Relaxed point defects in Ti3MoRe2 (Cmmm)

Each is one defect in a periodic cell, named by the atoms that it adds and removes. Nearby atoms may have rearranged, and its site needn't be the most stable one. Unless it was free, the lattice is the bulk crystal's, which may come from another functional.

One interstitial O atom (Mo9ORe18Ti27), relaxed in r2SCAN with the lattice free:
55
Lattice="0 0 9.3932 6.6269 -6.6416 0 6.6269 6.6416 0" pbc="T T T"
Re 4.41 -2.221 1.542
Mo 2.207 -0.009 1.529
Mo 6.614 -0.009 1.529
Re 4.41 2.203 1.542
Re 6.625 -4.445 1.571
Re 8.823 -2.214 1.571
Re 8.823 2.196 1.571
Re 6.625 4.427 1.571
Mo 11.037 -0.009 1.988
Ti 8.825 -4.398 3.118
Ti 6.623 -2.261 3.118
Ti 4.41 -0.009 3.101
Ti 6.623 2.243 3.118
Ti 8.825 4.38 3.118
Ti 4.41 -4.33 3.152
Ti 0.084 -0.009 3.154
Ti 8.736 -0.009 3.154
Ti 4.41 4.312 3.152
Re 6.633 -4.432 4.691
Re 4.41 -2.19 4.691
Re 8.814 -2.227 4.691
Mo 2.239 -0.009 4.691
Mo 6.582 -0.009 4.691
Mo 11.037 -0.009 4.691
Re 4.41 2.172 4.691
Re 8.814 2.209 4.691
Re 6.633 4.415 4.691
Ti 4.41 -4.33 6.231
Ti 0.084 -0.009 6.229
Ti 8.736 -0.009 6.229
Ti 4.41 4.312 6.231
Ti 8.825 -4.398 6.264
Ti 6.623 -2.261 6.264
Ti 4.41 -0.009 6.281
Ti 6.623 2.243 6.264
Ti 8.825 4.38 6.264
Mo 11.037 -0.009 7.395
Re 6.625 -4.445 7.812
Re 4.41 -2.221 7.841
Re 8.823 -2.214 7.812
Re 4.41 2.203 7.841
Re 8.823 2.196 7.812
Re 6.625 4.427 7.812
Mo 2.207 -0.009 7.854
Mo 6.614 -0.009 7.854
Ti 8.825 -4.391 9.388
Ti 6.623 -2.268 9.388
Ti 11.037 -2.194 9.388
Ti 4.41 -0.009 9.388
Ti 8.889 -0.009 9.388
O 11.037 -0.009 9.388
Ti 13.185 -0.009 9.388
Ti 11.037 2.176 9.388
Ti 6.623 2.251 9.388
Ti 8.825 4.373 9.388
